Relaxed surfaces of Ti3Al2O (P4132)

Miller indices refer to the conventional cell with roughly a = 6.9 Å. A slab's termination, or an adsorbate's site, needn't be the most stable one. Unless it was free, the lattice is the bulk crystal's, which may come from another functional.

A (221) slab with H added as an adsorbate (Al32HO16Ti48), relaxed in RPBE with the first 48 atoms held:
97
Lattice="9.8593 0 0 4.9297 14.789 0 0 0 23.5453" pbc="T T F"
Al 4.125 2.673 6.117
Al 4.291 9.493 6.341
Ti 10.647 5.991 6.398
O 4.988 5.9 6.571
Ti 10.093 13.264 6.949
O 1.142 0.958 7.034
Al 8.105 6.837 7.131
Al 7.411 12.495 7.082
Ti 9.062 1.536 7.163
Ti 6.147 4.455 7.22
O 7.525 2.89 7.289
Al 9.826 8.761 7.303
Ti 6.897 9.585 7.284
Al 12.892 13.693 7.329
Ti 3.214 0.442 7.436
Ti 1.668 2.873 7.372
Ti 3.349 5.35 7.406
Al 4.897 11.77 7.402
Al 12.312 8.089 7.517
Ti 6.122 1.216 7.577
Ti 11.995 10.979 7.636
Ti 9.068 4.231 7.855
Ti 5.402 7.341 7.88
O 11.128 4.9 7.991
Al 9.162 11.033 8.366
Ti 5.714 14.329 8.516
O 9.861 14.434 8.588
Al 4.226 2.934 8.673
Ti 10.266 6.577 9.123
O 6.162 9.038 9.129
Ti 4.104 9.715 9.321
Ti 6.988 3.02 9.519
Al 7.395 5.869 9.503
Ti 11.092 12.875 9.525
Al 8.098 0.353 9.586
Al 9.859 2.23 9.668
Ti 8.22 8.631 9.704
Ti 6.582 11.092 9.71
O 12.324 11.092 9.71
Ti 8.22 13.552 9.717
Al 4.93 5.164 9.753
Al 3.168 7.042 9.835
Al 2.465 1.525 9.918
Ti 2.058 4.375 9.902
Ti 11.092 9.309 9.896
Ti 13.963 12.468 10.1
Ti 5.336 0.817 10.298
O 6.162 13.146 10.291
Al 9.148 4.465 10.767
Ti 5.754 7.791 10.869
O 9.85 7.831 10.898
Al 9.147 11.123 10.986
Ti 5.315 14.77 11.45
O 6.16 2.449 11.475
Ti 4.112 3.135 11.652
Ti 11.089 6.319 11.849
Ti 11.939 11.239 11.81
Al 12.359 14.053 11.819
Al 3.16 8.555 11.924
Ti 8.198 2.049 12.038
O 2.447 4.488 12.017
Ti 6.564 4.496 12.041
Al 4.929 10.478 11.988
Al 9.844 13.385 12.018
Ti 8.222 6.996 12.07
Al 3.186 0.521 12.225
Ti 1.222 2.707 12.216
Ti 7.001 12.615 12.248
Al 7.403 9.731 12.285
Ti 4.112 5.863 12.424
O 6.146 6.569 12.621
Ti 10.353 9.064 12.714
O 9.846 1.22 13.137
Ti 5.762 1.243 13.257
Al 14.078 12.669 13.279
Al 9.158 4.587 13.375
Ti 5.353 8.319 13.74
O 11.082 10.776 13.852
Ti 9.117 11.372 13.871
Ti 2.122 4.624 14.062
Ti 6.172 14.518 14.104
Al 2.582 7.423 14.205
Ti 13.023 10.19 14.165
Ti 11.457 12.818 14.194
Ti 8.205 0.43 14.288
Al 4.907 3.911 14.356
Ti 6.94 5.99 14.413
Ti 6.22 11.064 14.448
Al 3.082 1.959 14.465
Al 9.877 6.824 14.461
O 7.477 12.716 14.488
Al 8.021 8.736 14.635
Ti 9.049 14.039 14.557
Al 7.398 3.126 14.687
Ti 10.123 2.405 14.796
O 11.104 14.651 14.808
H 4.875 9.729 15.049

A (221) slab with H added as an adsorbate (Al32HO16Ti48), relaxed in RPBE with the first 48 atoms held:
97
Lattice="9.8593 0 0 4.9297 14.789 0 0 0 23.5453" pbc="T T F"
O 11.112 14.662 6.228
Ti 10.132 2.406 6.25
Al 7.406 3.131 6.372
Al 7.999 8.744 6.43
Ti 9.045 14.055 6.478
Al 3.092 1.952 6.633
Ti 6.946 5.986 6.627
Al 9.879 6.837 6.593
Ti 6.257 11.069 6.608
O 7.467 12.736 6.553
Al 4.912 3.911 6.697
Ti 8.208 0.434 6.761
Al 2.605 7.437 6.828
Ti 11.459 12.822 6.827
Ti 12.979 10.181 6.879
Ti 2.125 4.632 6.968
Ti 6.172 14.513 6.95
O 11.069 10.762 7.176
Ti 9.118 11.378 7.179
Ti 5.37 8.279 7.355
Al 9.167 4.592 7.677
Ti 5.762 1.246 7.802
Al 14.068 12.666 7.775
O 9.859 1.227 7.913
Ti 10.339 9.056 8.348
O 6.153 6.565 8.433
Ti 4.114 5.863 8.621
Ti 1.232 2.736 8.825
Al 7.395 9.741 8.804
Ti 6.988 12.591 8.819
Al 3.168 0.469 8.886
Ti 8.22 2.058 9.017
O 2.465 4.519 9.011
Ti 6.582 4.519 9.011
Ti 8.22 6.979 9.005
Al 9.859 13.38 8.969
Al 3.168 8.569 9.136
Al 4.93 10.446 9.053
Ti 11.092 6.302 9.196
Ti 11.918 11.236 9.203
Al 12.324 14.085 9.218
Ti 4.104 3.142 9.4
Ti 0.406 0.004 9.598
O 6.162 2.465 9.592
Al 9.156 11.15 10.048
Ti 5.743 7.805 10.173
O 9.859 7.805 10.173
Al 9.156 4.461 10.298
Ti 5.315 0.83 10.754
O 6.129 13.145 10.755
Ti 13.939 12.465 10.96
Al 2.459 1.539 11.105
Ti 2.066 4.387 11.132
Al 4.939 5.148 11.245
Al 3.186 7.065 11.242
Ti 11.09 9.293 11.152
Al 9.845 2.22 11.327
Ti 8.241 8.632 11.345
Ti 6.568 11.131 11.352
O 12.312 11.097 11.358
Ti 8.186 13.57 11.351
Al 8.092 0.31 11.522
Ti 7.003 3.002 11.521
Ti 11.064 12.877 11.527
Al 7.41 5.871 11.583
Ti 4.122 9.727 11.745
Ti 10.307 6.572 11.923
O 6.192 9.026 11.909
Al 4.221 2.941 12.36
Ti 5.694 14.318 12.531
O 9.849 14.438 12.464
Al 9.158 11.032 12.685
O 11.129 4.899 13.08
Ti 9.074 4.22 13.214
Ti 5.417 7.34 13.16
Ti 11.988 10.991 13.423
Ti 6.128 1.212 13.473
Al 12.323 8.109 13.542
Ti 3.206 0.46 13.592
Ti 3.35 5.346 13.628
Ti 1.673 2.858 13.659
O 7.491 2.878 13.731
Al 9.832 8.762 13.741
Al 4.892 11.769 13.659
Ti 6.15 4.465 13.807
Ti 6.896 9.587 13.759
Al 12.876 13.685 13.766
Ti 9.071 1.544 13.874
Al 8.11 6.833 13.938
O 1.163 0.921 13.98
Al 7.404 12.493 13.974
Ti 10.075 13.262 14.099
O 4.984 5.905 14.462
Ti 10.666 6.099 14.628
H 9.883 3.188 14.654
Al 4.315 9.488 14.718
Al 4.119 2.684 14.914

A (111) slab with H added as an adsorbate (Al24HO12Ti36), relaxed in RPBE with the first 36 atoms held:
73
Lattice="9.8593 0 0 4.9297 8.5384 0 0 0 26.1114" pbc="T T F"
Ti 10.161 1.547 6.233
Ti 6.119 7.503 6.233
Ti 13.298 8.026 6.233
Al 3.061 1.07 6.525
Al 7.402 2.115 6.525
Al 4.326 5.353 6.525
Al 4.93 2.846 7.048
Ti 5.758 0.085 7.51
Ti 2.124 3.509 7.51
Ti 6.906 4.944 7.51
O 0 0 7.606
Al 9.859 5.692 7.76
Al 9.14 3.256 8.188
Al 12.329 6.287 8.188
Al 8.109 7.534 8.188
Ti 8.206 0.451 8.843
Ti 1.217 1.206 8.843
Ti 5.366 6.882 8.843
Ti 4.091 1.431 9.44
Ti 6.575 2.827 9.44
Ti 4.124 4.28 9.44
O 6.152 0.699 9.475
O 2.459 2.861 9.475
O 6.178 4.978 9.475
Ti 11.092 4.511 10.125
Ti 8.22 5.215 10.125
Ti 10.266 7.35 10.125
Al 9.156 2.44 10.683
Al 13.028 6.709 10.683
Al 7.395 7.928 10.683
Al 0 0 11.115
Ti 6.988 0.719 11.474
Ti 2.058 2.127 11.474
Ti 5.743 5.692 11.474
O 9.859 5.692 11.474
Al 4.93 2.846 11.832
Al 4.222 0.407 12.253
Al 7.396 3.452 12.253
Al 3.171 4.679 12.253
Ti 10.27 4.029 12.817
Ti 8.214 6.168 12.817
Ti 11.094 6.88 12.817
Ti 1.636 0.001 13.491
O 7.391 0.011 13.506
Ti 9.041 1.417 13.491
O 1.244 2.132 13.506
O 6.154 6.395 13.506
Ti 4.112 7.121 13.491
Ti 6.165 1.668 14.167
Ti 3.291 2.365 14.167
Ti 5.332 4.505 14.167
Al 8.135 3.791 14.695
Al 12.368 5.15 14.695
Al 9.074 8.136 14.695
Al 9.859 5.692 15.033
O 4.93 2.846 15.485
Ti 10.713 2.801 15.528
Ti 6.929 6.399 15.528
Ti 11.936 7.877 15.528
Al 0 0 15.879
Al 2.506 0.621 16.475
Al 8.069 1.86 16.475
Al 4.214 6.058 16.475
Ti 5.262 1.148 16.738
Ti 3.293 3.407 16.737
Ti 6.234 3.983 16.738
O 11.175 3.785 17.333
O 7.55 5.506 17.333
O 10.853 7.785 17.333
Ti 9.177 4.279 17.391
Ti 11.424 5.808 17.391
Ti 8.976 6.99 17.391
H 9.859 5.692 18.588

A (111) slab with H added as an adsorbate (Al24HO12Ti36), relaxed in RPBE with the first 36 atoms held:
73
Lattice="9.8593 0 0 4.9297 8.5384 0 0 0 26.1114" pbc="T T F"
Ti 10.161 1.547 6.233
Ti 6.119 7.503 6.233
Ti 13.298 8.026 6.233
Al 3.061 1.07 6.525
Al 7.402 2.115 6.525
Al 4.326 5.353 6.525
Al 4.93 2.846 7.048
Ti 5.758 0.085 7.51
Ti 2.124 3.509 7.51
Ti 6.906 4.944 7.51
O 0 0 7.606
Al 9.859 5.692 7.76
Al 9.14 3.256 8.188
Al 12.329 6.287 8.188
Al 8.109 7.534 8.188
Ti 8.206 0.451 8.843
Ti 1.217 1.206 8.843
Ti 5.366 6.882 8.843
Ti 4.091 1.431 9.44
Ti 6.575 2.827 9.44
Ti 4.124 4.28 9.44
O 6.152 0.699 9.475
O 2.459 2.861 9.475
O 6.178 4.978 9.475
Ti 11.092 4.511 10.125
Ti 8.22 5.215 10.125
Ti 10.266 7.35 10.125
Al 9.156 2.44 10.683
Al 13.028 6.709 10.683
Al 7.395 7.928 10.683
Al 0 0 11.115
Ti 6.988 0.719 11.474
Ti 2.058 2.127 11.474
Ti 5.743 5.692 11.474
O 9.859 5.692 11.474
Al 4.93 2.846 11.832
Al 4.222 0.409 12.255
Al 7.394 3.452 12.255
Al 3.173 4.678 12.255
Ti 10.268 4.028 12.812
Ti 8.214 6.171 12.812
Ti 11.096 6.878 12.812
Ti 1.638 0.006 13.495
O 7.392 0.003 13.502
Ti 9.035 1.415 13.495
O 1.236 2.135 13.502
O 6.161 6.401 13.502
Ti 4.117 7.117 13.495
Ti 6.153 1.653 14.167
Ti 3.285 2.383 14.167
Ti 5.351 4.502 14.167
Al 8.13 3.79 14.698
Al 12.372 5.146 14.698
Al 9.076 8.141 14.698
Al 9.859 5.692 15.025
O 4.93 2.846 15.455
Ti 10.711 2.794 15.521
Ti 6.923 6.404 15.521
Ti 11.944 7.879 15.521
Al 0 0 15.882
Al 2.501 0.628 16.465
Al 8.064 1.852 16.465
Al 4.223 6.058 16.465
Ti 5.259 1.172 16.77
Ti 3.315 3.398 16.77
Ti 6.215 3.969 16.77
O 11.17 3.807 17.338
O 7.571 5.5 17.338
O 10.837 7.77 17.338
Ti 9.169 4.279 17.371
Ti 11.428 5.8 17.371
Ti 8.981 6.997 17.371
H 4.93 2.846 17.868

A (211) slab with H added as an adsorbate (Al24HO12Ti36), relaxed in RPBE with the first 39 atoms held:
73
Lattice="9.8593 0 0 0 12.0752 0 0 0 23.2234" pbc="T T F"
Al 8.963 1.148 6.341
Ti 8.025 10.481 6.328
Ti 6.918 3.026 6.512
Ti 1.233 11.463 6.657
Al 9.841 3.641 6.822
O 6.1 10.618 6.77
Al 8.069 7.806 7.016
Ti 5.334 8.412 7.016
Ti 4.225 11.178 7.244
Al 2.549 8.974 7.292
Al 2.528 4.167 7.362
O 2.603 0.481 7.495
Ti 0.811 6.56 7.57
Ti 6.55 0.493 7.662
O 5.037 6.53 7.651
Al 8.117 5.291 7.794
Ti 4.081 1.798 8.026
Al 0.048 9.344 8.094
Ti 5.366 4.632 8.191
O 6.114 2.537 8.261
Ti 1.242 1.783 8.619
Al 9.15 11.796 8.552
Ti 6.958 9.904 8.741
Ti 3.305 6.582 8.794
Ti 8.226 2.494 8.944
Ti 6.198 7.229 9.245
Al 4.184 9.35 9.344
Ti 2.059 11.22 9.275
Ti 0.411 4.484 9.598
O 1.229 6.527 9.578
Ti 9.046 7.222 9.814
Al 4.919 11.802 9.821
Al 3.151 3.723 9.887
Al 7.42 4.893 10.293
Al 7.42 0.139 10.431
O 0.066 2.516 10.362
Ti 5.748 2.516 10.362
Ti 1.645 8.553 10.362
O 7.454 8.553 10.362
Al 3.151 1.309 10.833
Al 4.921 5.303 10.905
Ti 9.046 9.887 10.914
Ti 0.414 0.546 11.124
O 1.233 10.579 11.145
Ti 2.062 5.889 11.444
Al 4.181 7.752 11.378
Ti 6.196 9.872 11.475
Ti 8.222 2.544 11.785
Ti 3.309 10.528 11.931
Ti 6.961 7.204 11.977
Ti 1.252 3.239 12.08
Al 9.15 5.312 12.17
Ti 5.372 0.398 12.535
O 6.115 2.495 12.491
Al 0.047 7.764 12.624
Ti 4.071 3.244 12.69
Al 8.132 11.809 12.919
Ti 6.545 4.547 13.098
O 5.048 10.569 13.066
O 2.559 4.56 13.192
Ti 0.823 10.542 13.156
Al 2.534 0.867 13.357
Al 2.547 8.138 13.43
Ti 4.214 5.924 13.481
Ti 5.33 8.676 13.709
Al 8.073 9.305 13.709
Al 9.85 1.4 13.9
O 6.108 6.542 13.939
Ti 1.227 5.655 14.066
Ti 7.006 1.954 14.203
H 4.969 4.183 14.152
Al 8.959 3.899 14.397
Ti 8.036 6.632 14.391

A (211) slab with H added as an adsorbate (Al24HO12Ti36), relaxed in RPBE with the first 39 atoms held:
73
Lattice="9.8593 0 0 0 12.0752 0 0 0 23.2234" pbc="T T F"
Al 8.963 1.148 6.341
Ti 8.025 10.481 6.328
Ti 6.918 3.026 6.512
Ti 1.233 11.463 6.657
Al 9.841 3.641 6.822
O 6.1 10.618 6.77
Al 8.069 7.806 7.016
Ti 5.334 8.412 7.016
Ti 4.225 11.178 7.244
Al 2.549 8.974 7.292
Al 2.528 4.167 7.362
O 2.603 0.481 7.495
Ti 0.811 6.56 7.57
Ti 6.55 0.493 7.662
O 5.037 6.53 7.651
Al 8.117 5.291 7.794
Ti 4.081 1.798 8.026
Al 0.048 9.344 8.094
Ti 5.366 4.632 8.191
O 6.114 2.537 8.261
Ti 1.242 1.783 8.619
Al 9.15 11.796 8.552
Ti 6.958 9.904 8.741
Ti 3.305 6.582 8.794
Ti 8.226 2.494 8.944
Ti 6.198 7.229 9.245
Al 4.184 9.35 9.344
Ti 2.059 11.22 9.275
Ti 0.411 4.484 9.598
O 1.229 6.527 9.578
Ti 9.046 7.222 9.814
Al 4.919 11.802 9.821
Al 3.151 3.723 9.887
Al 7.42 4.893 10.293
Al 7.42 0.139 10.431
O 0.066 2.516 10.362
Ti 5.748 2.516 10.362
Ti 1.645 8.553 10.362
O 7.454 8.553 10.362
Al 3.15 1.312 10.84
Al 4.92 5.306 10.909
Ti 9.049 9.884 10.902
Ti 0.41 0.548 11.118
O 1.234 10.585 11.143
Al 4.189 7.754 11.383
Ti 2.057 5.889 11.462
Ti 6.2 9.871 11.48
Ti 8.218 2.524 11.761
Ti 3.312 10.526 11.932
Ti 6.973 7.202 11.988
Ti 1.236 3.267 12.145
Al 9.154 5.325 12.156
Ti 5.36 0.392 12.536
O 6.105 2.499 12.459
Al 0.053 7.776 12.591
Ti 4.07 3.251 12.711
Al 8.11 11.808 12.92
Ti 6.559 4.543 13.076
Ti 0.814 10.548 13.148
O 5.045 10.564 13.077
O 2.601 4.589 13.26
Al 2.546 0.867 13.365
Al 2.551 8.153 13.429
Ti 4.231 5.936 13.5
Ti 5.362 8.675 13.718
Al 8.083 9.3 13.689
Al 9.857 1.341 13.887
O 6.135 6.501 13.958
Ti 1.152 5.724 14.127
Ti 6.91 2.001 14.2
Al 8.972 3.792 14.26
Ti 8.161 6.613 14.423
H 9.75 6.309 15.439

A (211) slab with H added as an adsorbate (Al24HO12Ti36), relaxed in RPBE with the first 39 atoms held:
73
Lattice="9.8593 0 0 0 12.0752 0 0 0 23.2234" pbc="T T F"
Al 8.963 1.148 6.341
Ti 8.025 10.481 6.328
Ti 6.918 3.026 6.512
Ti 1.233 11.463 6.657
Al 9.841 3.641 6.822
O 6.1 10.618 6.77
Al 8.069 7.806 7.016
Ti 5.334 8.412 7.016
Ti 4.225 11.178 7.244
Al 2.549 8.974 7.292
Al 2.528 4.167 7.362
O 2.603 0.481 7.495
Ti 0.811 6.56 7.57
Ti 6.55 0.493 7.662
O 5.037 6.53 7.651
Al 8.117 5.291 7.794
Ti 4.081 1.798 8.026
Al 0.048 9.344 8.094
Ti 5.366 4.632 8.191
O 6.114 2.537 8.261
Ti 1.242 1.783 8.619
Al 9.15 11.796 8.552
Ti 6.958 9.904 8.741
Ti 3.305 6.582 8.794
Ti 8.226 2.494 8.944
Ti 6.198 7.229 9.245
Al 4.184 9.35 9.344
Ti 2.059 11.22 9.275
Ti 0.411 4.484 9.598
O 1.229 6.527 9.578
Ti 9.046 7.222 9.814
Al 4.919 11.802 9.821
Al 3.151 3.723 9.887
Al 7.42 4.893 10.293
Al 7.42 0.139 10.431
O 0.066 2.516 10.362
Ti 5.748 2.516 10.362
Ti 1.645 8.553 10.362
O 7.454 8.553 10.362
Al 3.154 1.312 10.849
Al 4.919 5.303 10.903
Ti 9.048 9.881 10.903
Ti 0.408 0.546 11.106
O 1.232 10.581 11.141
Al 4.183 7.756 11.379
Ti 2.057 5.882 11.455
Ti 6.197 9.878 11.479
Ti 8.234 2.54 11.789
Ti 3.307 10.524 11.93
Ti 6.953 7.206 11.978
Ti 1.226 3.242 12.15
Al 9.15 5.336 12.148
Ti 5.367 0.404 12.527
O 6.132 2.492 12.49
Al 0.052 7.767 12.628
Ti 4.088 3.233 12.704
Al 8.104 11.79 12.916
Ti 6.553 4.539 13.052
Ti 0.812 10.539 13.143
O 5.038 10.583 13.073
O 2.605 4.551 13.239
Al 2.537 0.853 13.38
Al 2.55 8.133 13.431
Ti 4.222 5.93 13.478
Ti 5.328 8.704 13.706
Al 8.07 9.291 13.71
Al 9.847 1.36 13.839
O 6.099 6.484 13.946
Ti 1.221 5.636 14.071
Ti 6.98 1.993 14.235
Al 8.956 3.915 14.344
Ti 8.022 6.621 14.391
H 8.674 2.152 15.195
